Relaxed point defects in Al2GeO5 (Pnnm)

Each is one defect in a periodic cell, named by the atoms that it adds and removes. Nearby atoms may have rearranged, and its site needn't be the most stable one. Unless it was free, the lattice is the bulk crystal's, which may come from another functional.

One interstitial Co atom (Al16CoGe8O40, net moment 3 μB), relaxed in r2SCAN with the lattice free:
65
Lattice="-7.9834 0.0367 -5.6898 7.9739 0.0062 -5.6766 0.0103 -8.0165 -5.6523" pbc="T T T"
Al 0.014 -7.969 -15.693
O 0.552 -6.89 -14.201
Al -0.045 -7.948 -12.76
O -1.828 -7.037 -12.839
O 2.116 -4.862 -12.786
O -0.739 -4.673 -11.83
Ge -1.903 -5.93 -11.481
O 0.541 -6.818 -11.382
O 4.578 -5.155 -11.411
O -3.402 -5.016 -11.419
Al 1.03 -5.047 -11.352
Al -1.051 -2.842 -11.428
O -0.53 -1.091 -11.446
O 0.679 -3.26 -10.759
Al 0.032 -7.945 -10.005
O 6.252 -6.973 -9.973
O -1.75 -6.849 -9.996
O -5.772 -4.971 -9.96
O 2.247 -5.037 -9.962
Al 4.055 -4.001 -9.995
O -2.151 -3.044 -10.006
Al -3.983 -3.971 -9.935
O 1.655 -1.105 -9.714
Ge 1.028 -2.831 -8.933
O -3.217 -0.694 -8.761
Al 5.066 -6.861 -8.591
Al -2.913 -6.826 -8.587
O 4.615 -5.045 -8.553
O 3.319 -2.851 -8.567
O -4.493 -2.816 -8.562
Ge -2.123 -2.002 -8.592
O -0.607 -1.055 -8.578
O -4.736 -7.16 -8.466
O 3.29 -7.182 -8.455
O 0.555 -6.851 -8.546
Ge 2.07 -5.984 -8.503
Ge -5.957 -5.922 -8.503
O -3.411 -5.056 -8.544
Al 3.014 -0.963 -8.54
O -6.219 -0.855 -7.299
O -1.804 -7.068 -7.177
Al 4.013 -3.957 -7.168
O 2.215 -4.954 -7.09
Al -3.962 -3.947 -7.136
O -2.157 -2.953 -7.137
O 5.72 -2.855 -7.136
O 1.845 -0.963 -7.119
O -0.725 -4.769 -5.861
Ge -1.895 -6.048 -5.774
Co -6.01 -1.944 -5.825
O 0.63 -6.906 -5.678
Al 1.063 -5.097 -5.687
O -4.452 -2.991 -5.698
Al -0.996 -2.876 -5.737
O 3.452 -2.902 -5.694
Ge 1.984 -1.938 -5.673
O -0.551 -1.063 -5.734
O 0.8 -3.197 -5.57
O -2.101 -3.046 -4.302
O 1.862 -0.863 -4.317
O -3.196 -0.717 -3.103
Ge -1.998 -1.962 -2.938
O -0.525 -1.037 -2.94
Al 2.963 -1.047 -2.877
Al 0.144 -0.042 -1.452
